Relaxed structures from a DFT study of Cr on Ga's site at the threading edge (a-type) dislocation in GaN (P63mc)

They can include metastable forms and reference structures, such as a clean host or a free molecule. Learned potentials proposed many of the starting structures, and made any amorphous part.

The defect in the dipole's cell (CrGa339N340, charge +1, net moment 2 μB), relaxed in r2SCAN:
680
Lattice="27.1054 0 -0.0001 1.511 27.6512 -0.0001 0 0 10.3674" pbc="T T T"
Ga 26.249 1.754 -0.001
Ga 7.868 4.756 -0.001
Ga 21.076 9.768 0
Ga 24.168 9.846 0.001
Ga 27.198 10.041 0
Ga 19.52 12.539 0
Ga 22.583 12.558 0.002
Ga 25.592 12.76 0.001
Ga 1.449 13.054 -0.001
Ga 26.987 15.765 0.004
Ga 12.082 15.865 0
Ga 2.901 15.972 0.003
Ga 9.05 16.015 0
Ga 5.973 16.055 0.001
Ga 16.729 18.419 0.005
Ga 25.335 18.478 0.01
Ga 13.699 18.608 0.002
Ga 1.278 18.683 0.009
Ga 10.624 18.749 0.002
Ga 4.383 18.796 0.004
Ga 7.51 18.817 0.002
Ga 2.664 21.493 0.003
Ga 9.117 21.545 0
Ga 12.334 21.453 -0.001
Ga 5.897 21.561 0.001
Ga 21.021 23.705 0.004
Ga 17.517 23.9 0.005
Ga 24.548 23.913 0.004
Ga 14.136 24.084 0
Ga 27.957 24.106 0.004
Ga 4.203 24.248 0.001
Ga 10.805 24.233 -0.001
Ga 7.508 24.289 0
Ga 19.342 26.495 -0.001
Ga 22.718 26.495 0
Ga 15.936 26.666 0.002
Ga 26.143 26.666 0.003
Ga 2.447 26.846 0.001
Ga 12.55 26.844 0
Ga 5.837 26.998 -0.001
N 5.213 7.796 1.948
N 6.782 7.808 1.949
N 17.98 9.816 1.944
N 21.08 9.777 1.944
N 24.172 9.856 1.944
N 14.909 9.956 1.945
N 11.881 10.148 1.942
N 27.212 10.053 1.942
N 3.036 10.376 1.922
N 8.945 10.42 1.921
N 5.99 10.651 1.898
N 19.531 12.56 1.935
N 22.577 12.578 1.937
N 16.509 12.708 1.939
N 25.582 12.776 1.94
N 13.513 12.919 1.942
N 1.437 13.067 1.938
N 10.537 13.138 1.936
N 4.439 13.294 1.929
N 7.529 13.316 1.928
N 21.049 15.287 1.921
N 18.058 15.434 1.929
N 24.017 15.477 1.932
N 15.091 15.69 1.942
N 26.975 15.781 1.945
N 12.092 15.884 1.941
N 2.887 15.991 1.941
N 9.061 16.034 1.939
N 5.972 16.07 1.939
N 19.604 18.1 1.886
N 22.472 18.165 1.912
N 16.709 18.446 1.943
N 25.362 18.485 1.949
N 13.691 18.626 1.944
N 1.286 18.697 1.949
N 4.386 18.804 1.947
N 7.513 18.824 1.946
N 10.626 18.76 1.945
N 18.685 21.13 1.924
N 23.354 21.118 1.943
N 15.506 21.306 1.944
N 26.571 21.341 1.948
N 19.522 1.527 1.963
N 16.194 1.586 1.964
N 22.857 1.569 1.964
N 12.819 1.747 1.963
N 26.248 1.721 1.963
N 2.56 1.91 1.966
N 9.422 1.928 1.966
N 5.995 2.09 1.972
N 17.883 4.276 1.958
N 21.165 4.261 1.958
N 24.472 4.332 1.959
N 14.588 4.371 1.959
N 0.73 4.492 1.962
N 11.244 4.537 1.962
N 4.168 4.707 1.97
N 7.819 4.728 1.971
N 19.526 7.008 1.951
N 22.735 7.028 1.952
N 16.325 7.074 1.952
N 25.956 7.142 1.953
N 13.123 7.214 1.953
N 2.093 7.359 1.95
N 9.894 7.415 1.95
N 2.683 21.487 1.954
N 9.115 21.542 1.952
N 12.317 21.453 1.951
N 5.902 21.555 1.953
N 21.03 23.635 1.987
N 17.514 23.875 1.971
N 24.542 23.869 1.973
N 14.132 24.066 1.961
N 27.957 24.079 1.965
N 4.201 24.227 1.962
N 10.806 24.216 1.96
N 7.508 24.273 1.96
N 19.35 26.457 1.971
N 22.714 26.453 1.972
N 15.94 26.636 1.965
N 26.137 26.625 1.967
N 2.443 26.814 1.964
N 12.552 26.819 1.963
N 5.832 26.971 1.966
N 9.179 26.972 1.965
Ga 17.849 0.675 2.591
Ga 21.193 0.671 2.591
Ga 14.47 0.829 2.591
Ga 24.585 0.821 2.592
Ga 0.89 1.003 2.593
Ga 11.083 1.009 2.592
Ga 4.31 1.175 2.59
Ga 7.681 1.178 2.59
Ga 16.217 3.438 2.59
Ga 19.521 3.379 2.59
Ga 22.831 3.42 2.59
Ga 12.881 3.591 2.59
Ga 26.186 3.563 2.591
Ga 2.485 3.752 2.595
Ga 9.499 3.773 2.594
Ga 5.997 3.97 2.595
Ga 17.909 6.121 2.59
Ga 21.136 6.104 2.59
Ga 14.687 6.217 2.589
Ga 24.375 6.173 2.59
Ga 0.531 6.33 2.589
Ga 11.45 6.379 2.588
Ga 3.821 6.531 2.59
Ga 8.176 6.555 2.591
Ga 19.521 8.845 2.592
Ga 16.403 8.915 2.592
Ga 22.652 8.864 2.593
Ga 25.76 8.976 2.595
Ga 13.325 9.057 2.592
Ga 1.704 9.184 2.595
Ga 10.293 9.248 2.593
Ga 4.614 9.552 2.587
Ga 7.381 9.571 2.586
Ga 17.98 11.645 2.592
Ga 21.059 11.601 2.593
Ga 24.136 11.682 2.595
Ga 14.946 11.798 2.591
Ga 27.157 11.892 2.592
Ga 11.948 11.998 2.589
Ga 3.012 12.194 2.591
Ga 8.976 12.241 2.589
Ga 5.992 12.406 2.589
Ga 19.51 14.367 2.591
Ga 22.583 14.382 2.597
Ga 16.5 14.538 2.589
Ga 25.59 14.6 2.593
Ga 13.526 14.767 2.589
Ga 1.446 14.893 2.594
Ga 10.532 14.969 2.59
Ga 4.452 15.097 2.593
Ga 7.511 15.119 2.592
Ga 21.018 17.055 2.583
Ga 18.059 17.247 2.587
Ga 24.036 17.267 2.604
Ga 15.132 17.535 2.592
Ga 26.955 17.61 2.601
Ga 12.117 17.72 2.59
Ga 2.871 17.812 2.596
Ga 5.958 17.89 2.593
Ga 9.055 17.856 2.591
Ga 19.908 19.858 2.605
Ga 16.991 20.272 2.583
Ga 25.121 20.293 2.61
Ga 1.133 20.52 2.591
Ga 13.857 20.457 2.583
Ga 4.317 20.63 2.591
Ga 10.691 20.591 2.587
Ga 7.508 20.652 2.589
Ga 19.153 22.916 2.602
Ga 22.873 22.959 2.607
Ga 15.751 23.127 2.589
Ga 26.327 23.159 2.597
Ga 2.572 23.316 2.592
Ga 12.427 23.284 2.588
Ga 5.869 23.388 2.59
Ga 9.144 23.376 2.589
Ga 21.027 25.552 2.593
Ga 17.594 25.719 2.59
Ga 24.47 25.725 2.59
Ga 14.2 25.903 2.59
Ga 27.891 25.914 2.593
Ga 4.172 26.067 2.591
Ga 7.507 26.116 2.59
Ga 10.835 26.058 2.59
Cr 22.355 19.81 2.695
N 22.361 19.802 4.369
N 17.914 6.125 4.543
N 21.129 6.111 4.543
N 14.712 6.216 4.542
N 24.349 6.179 4.542
N 0.449 6.322 4.539
N 11.535 6.366 4.539
N 3.564 6.49 4.519
N 8.44 6.512 4.519
N 19.519 8.841 4.537
N 16.406 8.905 4.536
N 22.645 8.86 4.537
N 13.342 9.04 4.534
N 25.744 8.966 4.535
N 1.666 9.163 4.53
N 10.335 9.223 4.53
N 4.542 9.537 4.499
N 7.456 9.555 4.499
N 17.972 11.631 4.531
N 21.059 11.594 4.532
N 24.143 11.671 4.533
N 14.937 11.777 4.532
N 27.166 11.874 4.532
N 11.944 11.977 4.533
N 3.009 12.189 4.522
N 8.982 12.234 4.521
N 5.993 12.37 4.509
N 19.504 14.351 4.521
N 22.594 14.372 4.527
N 16.483 14.513 4.526
N 25.609 14.58 4.531
N 13.514 14.744 4.533
N 1.455 14.883 4.532
N 10.523 14.957 4.531
N 4.46 15.08 4.527
N 7.504 15.102 4.526
N 21.041 17.033 4.495
N 18.046 17.211 4.514
N 24.041 17.25 4.525
N 15.13 17.514 4.535
N 26.95 17.603 4.541
N 12.112 17.707 4.537
N 2.872 17.802 4.538
N 9.049 17.846 4.536
N 5.956 17.883 4.536
N 19.713 19.791 4.47
N 16.985 20.267 4.537
N 1.133 20.522 4.547
N 13.855 20.454 4.542
N 4.315 20.634 4.545
N 10.688 20.59 4.543
N 7.505 20.655 4.544
N 17.848 0.692 4.558
N 21.195 0.691 4.559
N 14.47 0.856 4.555
N 24.586 0.853 4.555
N 0.889 1.034 4.556
N 11.084 1.035 4.556
N 4.314 1.209 4.561
N 7.675 1.21 4.561
N 19.521 3.393 4.551
N 22.829 3.438 4.551
N 16.22 3.453 4.551
N 12.89 3.606 4.551
N 26.178 3.584 4.551
N 2.471 3.768 4.559
N 9.513 3.784 4.559
N 5.997 4.03 4.571
N 25.11 20.319 4.558
N 19.172 22.944 4.572
N 22.896 22.949 4.57
N 15.76 23.144 4.559
N 26.324 23.181 4.564
N 2.568 23.336 4.556
N 12.429 23.3 4.553
N 5.867 23.404 4.552
N 9.142 23.39 4.551
N 21.032 25.559 4.57
N 17.596 25.751 4.557
N 24.474 25.761 4.556
N 14.201 25.93 4.555
N 27.89 25.949 4.556
N 4.174 26.097 4.557
N 7.506 26.139 4.555
N 10.83 26.084 4.556
Ga 4.888 7.713 5.083
Ga 7.113 7.731 5.084
Ga 16.188 1.614 5.181
Ga 19.521 1.552 5.182
Ga 22.86 1.601 5.182
Ga 12.817 1.775 5.182
Ga 26.251 1.757 5.182
Ga 2.559 1.939 5.182
Ga 9.425 1.952 5.182
Ga 5.997 2.126 5.179
Ga 17.883 4.292 5.179
Ga 21.163 4.278 5.18
Ga 14.593 4.386 5.178
Ga 24.466 4.351 5.179
Ga 0.712 4.509 5.176
Ga 11.263 4.548 5.175
Ga 4.124 4.736 5.182
Ga 7.867 4.756 5.183
Ga 19.523 7.011 5.18
Ga 22.721 7.032 5.18
Ga 16.335 7.074 5.179
Ga 25.912 7.142 5.178
Ga 13.168 7.209 5.176
Ga 1.949 7.349 5.178
Ga 10.044 7.402 5.177
Ga 17.975 9.804 5.183
Ga 21.076 9.768 5.184
Ga 24.168 9.844 5.185
Ga 14.91 9.94 5.182
Ga 27.2 10.037 5.184
Ga 11.897 10.13 5.181
Ga 3.017 10.371 5.177
Ga 8.971 10.416 5.176
Ga 5.993 10.573 5.165
Ga 19.521 12.539 5.185
Ga 22.583 12.557 5.188
Ga 16.492 12.683 5.183
Ga 25.599 12.749 5.187
Ga 13.501 12.895 5.181
Ga 1.452 13.051 5.183
Ga 10.529 13.124 5.181
Ga 4.457 13.263 5.181
Ga 7.518 13.285 5.18
Ga 21.04 15.251 5.185
Ga 18.036 15.4 5.185
Ga 24.045 15.433 5.196
Ga 15.073 15.662 5.181
Ga 26.996 15.758 5.188
Ga 12.079 15.863 5.183
Ga 2.906 15.97 5.187
Ga 9.049 16.014 5.184
Ga 5.975 16.054 5.184
Ga 22.467 18.039 5.201
Ga 19.6 18.055 5.197
Ga 16.706 18.419 5.18
Ga 25.371 18.472 5.198
Ga 13.686 18.608 5.185
Ga 1.298 18.684 5.193
Ga 10.619 18.749 5.185
Ga 4.391 18.796 5.188
Ga 7.511 18.817 5.185
Ga 18.65 21.156 5.194
Ga 23.454 21.186 5.185
Ga 15.488 21.309 5.189
Ga 26.608 21.356 5.204
Ga 2.695 21.497 5.189
Ga 9.112 21.547 5.184
Ga 12.309 21.457 5.184
Ga 5.905 21.563 5.185
Ga 21.017 23.683 5.204
Ga 17.499 23.921 5.191
Ga 24.576 23.939 5.194
Ga 14.125 24.094 5.185
Ga 27.972 24.119 5.189
Ga 10.801 24.237 5.183
Ga 4.209 24.253 5.185
Ga 7.508 24.292 5.184
Ga 19.342 26.492 5.184
Ga 22.719 26.491 5.185
Ga 15.931 26.673 5.185
Ga 26.149 26.674 5.187
Ga 12.547 26.849 5.184
Ga 2.451 26.851 5.185
Ga 5.839 27.001 5.183
Ga 9.175 27 5.182
N 19.522 1.528 7.147
N 16.193 1.587 7.148
N 22.858 1.571 7.148
N 12.818 1.749 7.147
N 26.251 1.725 7.147
N 2.561 1.912 7.15
N 9.421 1.929 7.15
N 17.883 4.277 7.141
N 21.165 4.262 7.141
N 24.473 4.333 7.143
N 14.588 4.372 7.142
N 0.73 4.494 7.145
N 11.243 4.537 7.145
N 19.526 7.008 7.135
N 22.735 7.029 7.136
N 16.325 7.074 7.136
N 25.956 7.142 7.136
N 13.123 7.213 7.137
N 2.094 7.359 7.134
N 9.894 7.415 7.134
N 5.213 7.796 7.132
N 6.782 7.808 7.133
N 17.98 9.816 7.128
N 21.08 9.778 7.128
N 24.172 9.857 7.128
N 14.908 9.955 7.129
N 11.88 10.147 7.126
N 27.212 10.052 7.126
N 3.036 10.376 7.106
N 8.945 10.42 7.105
N 5.99 10.651 7.082
N 19.529 12.561 7.12
N 22.576 12.581 7.121
N 16.505 12.704 7.124
N 25.584 12.774 7.126
N 13.512 12.918 7.126
N 1.438 13.067 7.122
N 10.536 13.138 7.12
N 4.44 13.294 7.112
N 7.529 13.315 7.112
N 21.041 15.292 7.103
N 18.048 15.426 7.117
N 24.026 15.473 7.127
N 15.086 15.687 7.126
N 26.977 15.782 7.129
N 12.09 15.882 7.125
N 2.889 15.991 7.125
N 9.06 16.033 7.123
N 5.973 16.07 7.123
N 19.575 18.098 7.102
N 22.489 18.129 7.091
N 16.692 18.444 7.121
N 25.37 18.498 7.135
N 13.682 18.626 7.128
N 1.292 18.698 7.133
N 4.388 18.804 7.131
N 7.512 18.824 7.13
N 10.622 18.761 7.129
N 18.559 21.162 7.127
N 23.489 21.172 7.111
N 15.471 21.308 7.141
N 2.691 21.488 7.142
N 9.112 21.542 7.137
N 12.305 21.454 7.137
N 5.904 21.556 7.138
N 14.128 24.071 7.146
N 27.965 24.086 7.149
N 4.204 24.229 7.146
N 10.804 24.218 7.144
N 7.508 24.274 7.144
N 15.937 26.641 7.149
N 2.446 26.817 7.148
N 12.551 26.821 7.147
N 5.833 26.972 7.15
N 9.179 26.973 7.149
N 5.995 2.091 7.156
N 4.169 4.708 7.154
N 7.819 4.729 7.154
N 26.601 21.347 7.155
N 21.032 23.631 7.172
N 17.502 23.891 7.154
N 24.565 23.9 7.157
N 19.35 26.457 7.155
N 22.716 26.456 7.155
N 26.143 26.635 7.151
Ga 19.892 19.933 7.641
Ga 22.136 19.963 7.627
Ga 17.85 0.675 7.774
Ga 21.193 0.673 7.774
Ga 14.469 0.832 7.776
Ga 24.587 0.826 7.776
Ga 0.891 1.005 7.777
Ga 11.083 1.01 7.776
Ga 4.31 1.176 7.774
Ga 7.68 1.178 7.774
Ga 16.218 3.439 7.773
Ga 19.521 3.38 7.774
Ga 22.831 3.421 7.774
Ga 12.881 3.592 7.774
Ga 26.187 3.565 7.775
Ga 2.485 3.753 7.779
Ga 9.499 3.773 7.778
Ga 5.997 3.97 7.779
Ga 17.909 6.121 7.774
Ga 21.136 6.105 7.774
Ga 14.687 6.217 7.773
Ga 24.375 6.174 7.774
Ga 0.531 6.33 7.773
Ga 11.45 6.379 7.772
Ga 3.821 6.532 7.774
Ga 8.176 6.555 7.774
Ga 19.521 8.845 7.776
Ga 16.402 8.915 7.776
Ga 22.652 8.864 7.777
Ga 25.76 8.976 7.778
Ga 13.325 9.057 7.776
Ga 1.704 9.184 7.779
Ga 10.293 9.247 7.777
Ga 4.614 9.552 7.771
Ga 7.381 9.57 7.77
Ga 17.979 11.645 7.776
Ga 21.059 11.603 7.777
Ga 24.136 11.684 7.778
Ga 14.944 11.796 7.775
Ga 27.158 11.891 7.777
Ga 11.947 11.997 7.773
Ga 3.012 12.195 7.775
Ga 8.976 12.24 7.773
Ga 5.992 12.405 7.773
Ga 19.511 14.372 7.773
Ga 22.578 14.39 7.777
Ga 16.495 14.534 7.774
Ga 25.592 14.6 7.78
Ga 13.523 14.765 7.773
Ga 1.446 14.894 7.777
Ga 10.531 14.968 7.774
Ga 4.453 15.096 7.777
Ga 7.511 15.118 7.776
Ga 21.035 17.081 7.758
Ga 18.044 17.243 7.769
Ga 24.025 17.287 7.776
Ga 15.124 17.532 7.772
Ga 26.952 17.615 7.782
Ga 12.112 17.718 7.774
Ga 2.872 17.811 7.78
Ga 5.958 17.89 7.777
Ga 9.053 17.856 7.776
Ga 16.954 20.265 7.781
Ga 25.106 20.313 7.788
Ga 1.14 20.52 7.785
Ga 13.84 20.456 7.775
Ga 4.319 20.63 7.777
Ga 10.685 20.59 7.774
Ga 7.507 20.652 7.775
Ga 19.142 22.921 7.779
Ga 22.91 22.941 7.769
Ga 15.747 23.129 7.771
Ga 26.333 23.166 7.778
Ga 2.573 23.317 7.776
Ga 12.425 23.286 7.772
Ga 5.87 23.389 7.775
Ga 9.143 23.377 7.773
Ga 21.03 25.548 7.773
Ga 17.592 25.727 7.777
Ga 24.476 25.736 7.779
Ga 14.199 25.905 7.776
Ga 27.893 25.919 7.778
Ga 4.173 26.069 7.776
Ga 7.507 26.117 7.774
Ga 10.834 26.059 7.774
N 17.847 0.695 9.742
N 21.196 0.693 9.742
N 24.584 0.849 9.74
N 14.471 0.852 9.739
N 0.887 1.03 9.741
N 11.085 1.032 9.74
N 4.314 1.207 9.745
N 7.676 1.208 9.745
N 19.521 3.393 9.735
N 22.829 3.439 9.735
N 16.219 3.453 9.735
N 12.89 3.604 9.735
N 26.177 3.583 9.735
N 2.47 3.767 9.742
N 9.514 3.783 9.742
N 17.914 6.125 9.727
N 21.129 6.111 9.727
N 14.712 6.217 9.726
N 24.35 6.179 9.726
N 0.449 6.322 9.723
N 11.536 6.366 9.722
N 3.563 6.49 9.703
N 8.44 6.512 9.703
N 19.518 8.841 9.72
N 16.406 8.906 9.72
N 22.646 8.861 9.72
N 13.343 9.042 9.718
N 25.743 8.967 9.718
N 1.664 9.166 9.714
N 10.336 9.224 9.714
N 4.542 9.538 9.683
N 7.456 9.556 9.683
N 17.971 11.632 9.715
N 21.059 11.594 9.716
N 24.143 11.672 9.716
N 14.941 11.782 9.717
N 27.16 11.881 9.717
N 11.945 11.979 9.717
N 3.007 12.192 9.706
N 8.982 12.235 9.705
N 5.992 12.371 9.693
N 19.503 14.35 9.706
N 22.59 14.369 9.708
N 16.495 14.527 9.713
N 25.592 14.599 9.719
N 13.52 14.748 9.718
N 1.447 14.889 9.717
N 10.525 14.958 9.715
N 4.456 15.082 9.711
N 7.503 15.103 9.711
N 21.042 17.013 9.678
N 18.081 17.245 9.699
N 23.986 17.296 9.713
N 15.149 17.521 9.719
N 26.922 17.612 9.725
N 12.121 17.709 9.721
N 2.859 17.806 9.723
N 9.051 17.848 9.72
N 5.951 17.885 9.721
N 20.239 19.86 9.694
N 21.804 19.874 9.69
N 17.131 20.255 9.737
N 24.924 20.31 9.75
N 13.901 20.453 9.734
N 28.181 20.52 9.741
N 4.297 20.634 9.732
N 10.702 20.591 9.73
N 7.504 20.655 9.729
N 19.206 22.941 9.748
N 22.857 22.952 9.748
N 15.779 23.135 9.74
N 26.3 23.173 9.746
N 2.558 23.332 9.739
N 12.436 23.297 9.736
N 5.864 23.402 9.736
N 9.144 23.389 9.735
N 17.602 25.741 9.745
N 24.467 25.75 9.747
N 14.205 25.923 9.74
N 27.885 25.94 9.742
N 4.172 26.093 9.741
N 7.506 26.137 9.739
N 10.832 26.081 9.74
N 5.996 4.029 9.755
N 21.031 25.575 9.751
Ga 4.887 7.713 10.267
Ga 7.113 7.731 10.268
Ga 5.993 10.574 10.349
Ga 19.642 18.099 10.338
Ga 22.407 18.129 10.324
Ga 23.181 21.132 10.341
Ga 16.188 1.614 10.365
Ga 19.521 1.553 10.365
Ga 22.86 1.602 10.366
Ga 12.818 1.773 10.366
Ga 2.558 1.937 10.366
Ga 9.426 1.951 10.365
Ga 5.996 2.125 10.363
Ga 17.882 4.292 10.363
Ga 21.163 4.279 10.364
Ga 14.593 4.386 10.361
Ga 24.466 4.351 10.362
Ga 0.712 4.508 10.36
Ga 11.263 4.548 10.359
Ga 4.123 4.736 10.366
Ga 19.523 7.011 10.364
Ga 22.721 7.032 10.363
Ga 16.335 7.075 10.362
Ga 25.912 7.143 10.362
Ga 13.168 7.211 10.36
Ga 1.948 7.35 10.361
Ga 10.044 7.403 10.361
Ga 17.975 9.805 10.366
Ga 14.912 9.943 10.365
Ga 11.897 10.132 10.365
Ga 3.016 10.373 10.361
Ga 8.971 10.416 10.36
Ga 16.497 12.691 10.366
Ga 13.503 12.897 10.365
Ga 10.529 13.125 10.364
Ga 4.456 13.264 10.365
Ga 7.518 13.286 10.364
Ga 21.04 15.25 10.364
Ga 18.051 15.419 10.364
Ga 24.021 15.461 10.366
Ga 15.079 15.666 10.366
Ga 18.852 21.113 10.358
Ga 15.566 21.295 10.363
Ga 26.508 21.341 10.366
Ga 9.175 26.997 10.366
